Relaxed structures: R-3m PdCoO2(0001) on P42/mnm FeF2(110)

10 cells of PdCoO2(0001) on 3 of FeF2(110), with [41-50] along [1-11]; the film is strained by −0.4% and −4.6% in the plane and +1.2% along its normal. The learned potential PET-MAD placed the film on the substrate, for up to three pairs of terminations. DFT then relaxed up to 6 Å on each side of the interface, with the rest of the substrate held and the rest of the film rigid, and the same atoms of each slab alone.

The interface (20 Co, 84 F, 42 Fe, 40 O and 20 Pd atoms), relaxed in r2SCAN+rVV10:
206
Lattice="3.3305 6.5312 0 -6.6611 6.5312 0 0 0 48" pbc="T T F"
F -3.314 3.262 7.281
F 0.017 3.262 7.281
F -3.314 9.793 7.281
Fe -1.65 3.268 8.336
Fe -4.981 9.799 8.336
Fe -1.65 9.799 8.336
F -4.986 5.334 8.386
F -1.655 5.334 8.386
F 1.675 5.334 8.386
F -4.988 7.734 8.394
F -1.658 7.734 8.394
F 1.673 7.734 8.394
Fe -6.652 6.534 8.592
Fe -3.321 6.534 8.592
Fe 0.009 6.534 8.592
F -3.333 3.274 9.774
F -0.003 3.274 9.774
F -3.333 9.805 9.774
F -3.327 6.526 10.528
F 0.003 6.526 10.528
F -3.327 13.057 10.528
Fe -0.002 3.266 11.722
Fe -3.332 9.797 11.722
Fe -0.002 9.797 11.722
F -1.666 1.973 11.765
F -1.666 4.559 11.765
F 1.664 4.559 11.765
Fe -4.994 6.531 11.808
Fe -1.663 6.531 11.808
Fe 1.667 6.531 11.808
F -4.997 8.504 11.765
F -1.666 8.504 11.765
F -1.666 11.09 11.765
F 0 0 13.037
F -3.33 6.531 13.037
F 0 6.531 13.037
F -3.331 3.266 13.706
F 0 3.266 13.706
F -3.331 9.797 13.706
Fe 0 0 15.004
Fe -1.665 3.266 15.004
Fe 1.665 3.266 15.004
F -4.996 5.233 15.004
F -1.665 5.233 15.004
F 1.665 5.233 15.004
Fe -3.33 6.531 15.004
Fe 0 6.531 15.004
F -4.996 7.829 15.004
F -1.665 7.829 15.004
F 1.665 7.829 15.004
Fe -1.665 9.797 15.004
F -3.331 3.266 16.302
F 0 3.266 16.302
F -3.331 9.797 16.302
F 0 0 16.972
F -3.33 6.531 16.972
F 0 6.531 16.972
F -1.665 1.968 18.27
Fe -3.331 3.266 18.27
Fe 0 3.266 18.27
F -1.665 4.564 18.27
F 1.665 4.564 18.27
Fe -4.996 6.531 18.27
Fe -1.665 6.531 18.27
Fe 1.665 6.531 18.27
F -4.996 8.499 18.27
F -1.665 8.499 18.27
Fe -3.331 9.797 18.27
F -1.665 11.095 18.27
F 0 0 19.568
F -3.33 6.531 19.568
F 0 6.531 19.568
F -3.331 3.266 20.237
F 0 3.266 20.237
F -3.331 9.797 20.237
Fe 0 0 21.535
Fe -1.665 3.266 21.535
Fe 1.665 3.266 21.535
F -4.996 5.233 21.535
F -1.665 5.233 21.535
F 1.665 5.233 21.535
Fe -3.33 6.531 21.535
Fe 0 6.531 21.535
F -4.996 7.829 21.535
F -1.665 7.829 21.535
F 1.665 7.829 21.535
Fe -1.665 9.797 21.535
F -3.331 3.266 22.834
F 0 3.266 22.834
F -3.331 9.797 22.834
F 0 0 23.503
F -3.33 6.531 23.503
F 0 6.531 23.503
Fe -3.318 3.276 24.726
F -1.635 4.576 24.73
F 1.683 4.58 24.729
F -1.643 1.976 24.799
Fe 0.026 3.279 24.768
F -4.997 8.484 24.754
F -1.657 8.505 24.781
Fe -3.338 9.79 24.767
F -1.683 11.097 24.76
Fe -4.963 6.524 24.921
Fe -1.666 6.536 24.923
Fe 1.671 6.537 24.907
F -0.003 6.475 26.141
F -6.631 6.54 26.165
F -3.303 6.535 26.157
F -3.295 3.451 26.616
F 0.1 3.342 26.701
F -3.427 9.802 26.689
F 1.641 7.826 27.743
Fe -1.66 3.286 27.834
F -1.6 7.889 27.78
Fe -1.646 9.87 27.804
F -4.968 5.314 27.886
F 1.595 5.246 27.973
Fe 1.657 3.299 28.148
F -1.646 5.281 28.101
F -4.801 7.855 28.137
Fe -3.338 13.041 28.305
Fe 0.035 6.671 28.381
Fe -3.225 6.585 28.563
F -0.127 2.855 29.04
F 0 9.703 28.989
F -3.193 10.08 29.043
Pd 0.564 7.006 30.733
Pd -3.394 12.921 30.739
Pd -4.001 5.74 30.811
Pd -2.137 7.615 30.779
Pd 1.308 4.452 30.939
Pd -1.375 5.073 30.912
Pd -4.751 8.285 30.935
Pd -0.654 2.494 31.024
Pd -0.066 9.624 31.019
Pd -2.782 10.259 31.036
O -0.751 2.43 32.986
O 1.268 4.417 32.992
O -1.4 5.065 32.984
O -4.077 5.707 32.988
O 0.603 7.018 32.98
O -2.055 7.681 32.976
O -4.734 8.322 32.992
O -0.072 9.623 32.983
O -2.717 10.296 32.994
O -3.395 12.894 32.991
Co 0.393 1.341 33.973
Co -0.274 3.968 33.966
Co -2.939 4.623 33.97
Co 1.731 5.931 33.973
Co -0.932 6.583 33.963
Co -3.595 7.227 33.964
Co 1.055 8.521 33.974
Co -1.602 9.182 33.975
Co -4.267 9.844 33.971
Co -2.264 11.812 33.982
O 0.862 2.873 34.961
O -1.801 3.522 34.962
O 0.19 5.477 34.962
O -2.472 6.134 34.961
O -5.133 6.793 34.968
O 2.191 7.441 34.969
O -0.473 8.091 34.967
O -3.135 8.749 34.963
O -1.13 10.705 34.97
O -3.803 11.357 34.969
Pd 0.854 2.873 36.963
Pd -1.81 3.526 36.963
Pd 0.188 5.486 36.963
Pd -2.476 6.139 36.963
Pd -5.141 6.792 36.963
Pd 2.186 7.445 36.963
Pd -0.478 8.098 36.963
Pd -3.142 8.751 36.963
Pd -1.144 10.711 36.963
Pd -3.808 11.364 36.963
O 0.849 2.878 38.927
O -1.815 3.531 38.927
O 0.183 5.491 38.927
O -2.482 6.144 38.927
O -5.146 6.797 38.927
O 2.181 7.45 38.927
O -0.483 8.103 38.927
O -3.148 8.756 38.927
O -1.149 10.716 38.927
O -3.814 11.369 38.927
Co -0.684 2.436 39.947
Co 1.314 4.395 39.947
Co -1.351 5.048 39.947
Co -4.015 5.701 39.947
Co 0.648 7.007 39.947
Co -2.017 7.661 39.947
Co -4.681 8.314 39.947
Co -0.018 9.62 39.947
Co -2.683 10.273 39.947
Co -3.349 12.885 39.947
O 0.44 1.342 40.847
O -0.226 3.954 40.847
O -2.89 4.607 40.847
O 1.772 5.914 40.847
O -0.892 6.567 40.847
O -3.557 7.22 40.847
O 1.106 8.526 40.847
O -1.558 9.179 40.847
O -4.223 9.832 40.847
O -2.224 11.792 40.847

The strained slab of R-3m PdCoO2(0001) alone (20 Co, 40 O and 20 Pd atoms), relaxed in r2SCAN+rVV10:
80
Lattice="3.3305 6.5312 0 -6.6611 6.5312 0 0 0 23.04" pbc="T T F"
Pd -0.696 2.447 6.548
Pd 1.302 4.406 6.548
Pd -1.362 5.059 6.548
Pd -4.027 5.712 6.548
Pd 0.636 7.019 6.548
Pd -2.028 7.672 6.548
Pd -4.693 8.325 6.548
Pd -0.03 9.631 6.548
Pd -2.694 10.284 6.548
Pd -3.36 12.897 6.548
O -0.735 2.451 8.609
O 1.263 4.41 8.609
O -1.401 5.063 8.609
O -4.066 5.716 8.609
O 0.597 7.023 8.609
O -2.067 7.676 8.609
O -4.732 8.329 8.609
O -0.07 9.635 8.609
O -2.734 10.288 8.609
O -3.4 12.901 8.609
Co 0.395 1.355 9.597
Co -0.272 3.967 9.597
Co -2.936 4.62 9.597
Co 1.727 5.927 9.597
Co -0.938 6.58 9.597
Co -3.602 7.233 9.597
Co 1.061 8.539 9.597
Co -1.604 9.192 9.597
Co -4.268 9.845 9.597
Co -2.27 11.805 9.597
O 0.86 2.873 10.592
O -1.805 3.526 10.592
O 0.194 5.485 10.592
O -2.471 6.138 10.592
O -5.135 6.791 10.592
O 2.192 7.444 10.592
O -0.473 8.097 10.592
O -3.137 8.751 10.592
O -1.139 10.71 10.592
O -3.804 11.363 10.592
Pd 0.856 2.874 12.598
Pd -1.809 3.527 12.598
Pd 0.189 5.487 12.598
Pd -2.475 6.14 12.598
Pd -5.139 6.793 12.598
Pd 2.188 7.446 12.598
Pd -0.477 8.099 12.598
Pd -3.141 8.752 12.598
Pd -1.143 10.712 12.598
Pd -3.807 11.365 12.598
O 0.85 2.879 14.562
O -1.814 3.533 14.562
O 0.184 5.492 14.562
O -2.48 6.145 14.562
O -5.145 6.798 14.562
O 2.183 7.451 14.562
O -0.482 8.104 14.562
O -3.146 8.757 14.562
O -1.148 10.717 14.562
O -3.812 11.37 14.562
Co -0.683 2.437 15.582
Co 1.315 4.396 15.582
Co -1.349 5.049 15.582
Co -4.014 5.702 15.582
Co 0.649 7.008 15.582
Co -2.015 7.662 15.582
Co -4.68 8.315 15.582
Co -0.017 9.621 15.582
Co -2.681 10.274 15.582
Co -3.348 12.887 15.582
O 0.441 1.343 16.481
O -0.225 3.955 16.481
O -2.889 4.608 16.481
O 1.774 5.915 16.481
O -0.891 6.568 16.481
O -3.555 7.221 16.481
O 1.107 8.527 16.481
O -1.557 9.18 16.481
O -4.221 9.833 16.481
O -2.223 11.793 16.481

The strained slab of R-3m PdCoO2(0001) alone (20 Co, 40 O and 20 Pd atoms), relaxed in r2SCAN+rVV10:
80
Lattice="3.3305 6.5312 0 -6.6611 6.5312 0 0 0 23.04" pbc="T T F"
O 0.443 1.958 6.519
O -2.221 2.611 6.519
O -0.223 4.57 6.518
O -2.887 5.223 6.519
O -5.552 5.876 6.519
O 1.775 6.53 6.519
O -0.889 7.183 6.519
O -3.554 7.836 6.519
O -1.555 9.795 6.519
O -4.219 10.448 6.519
Co -1.096 1.516 7.43
Co 0.902 3.476 7.43
Co -1.762 4.129 7.43
Co -4.427 4.782 7.43
Co 0.236 6.088 7.43
Co -2.428 6.741 7.43
Co -5.093 7.394 7.43
Co -0.43 8.701 7.43
Co -3.094 9.354 7.43
Co -3.761 11.966 7.43
O 0.036 0.421 8.451
O -0.629 3.033 8.451
O -3.294 3.687 8.451
O 1.369 4.993 8.451
O -1.296 5.646 8.452
O -3.96 6.299 8.451
O 0.703 7.605 8.451
O -1.962 8.258 8.451
O -4.626 8.911 8.451
O -2.628 10.871 8.451
Pd 0.027 0.423 10.43
Pd -0.639 3.036 10.43
Pd -3.304 3.689 10.43
Pd 1.359 4.995 10.43
Pd -1.305 5.648 10.43
Pd -3.97 6.301 10.43
Pd 0.693 7.608 10.43
Pd -1.972 8.261 10.43
Pd -4.636 8.914 10.43
Pd -2.638 10.873 10.43
O 0.019 0.425 12.435
O -0.647 3.037 12.435
O -3.312 3.69 12.435
O 1.351 4.997 12.435
O -1.313 5.65 12.435
O -3.978 6.303 12.435
O 0.685 7.609 12.435
O -1.979 8.262 12.435
O -4.644 8.915 12.435
O -2.645 10.875 12.435
Co 0.483 1.942 13.426
Co -2.182 2.595 13.426
Co -0.183 4.554 13.426
Co -2.848 5.207 13.426
Co -5.512 5.86 13.426
Co 1.815 6.513 13.426
Co -0.849 7.167 13.426
Co -3.514 7.82 13.426
Co -1.515 9.779 13.426
Co -4.18 10.432 13.426
O -1.05 1.5 14.395
O 0.948 3.46 14.395
O -1.717 4.113 14.395
O -4.381 4.766 14.395
O 0.282 6.072 14.395
O -2.383 6.726 14.395
O -5.047 7.379 14.395
O -0.384 8.685 14.395
O -3.049 9.338 14.395
O -3.715 11.95 14.395
Pd -1.046 1.512 16.484
Pd 0.952 3.471 16.484
Pd -1.712 4.125 16.484
Pd -4.377 4.778 16.484
Pd 0.286 6.084 16.484
Pd -2.378 6.737 16.484
Pd -5.043 7.39 16.484
Pd -0.38 8.696 16.484
Pd -3.044 9.35 16.484
Pd -3.711 11.962 16.484
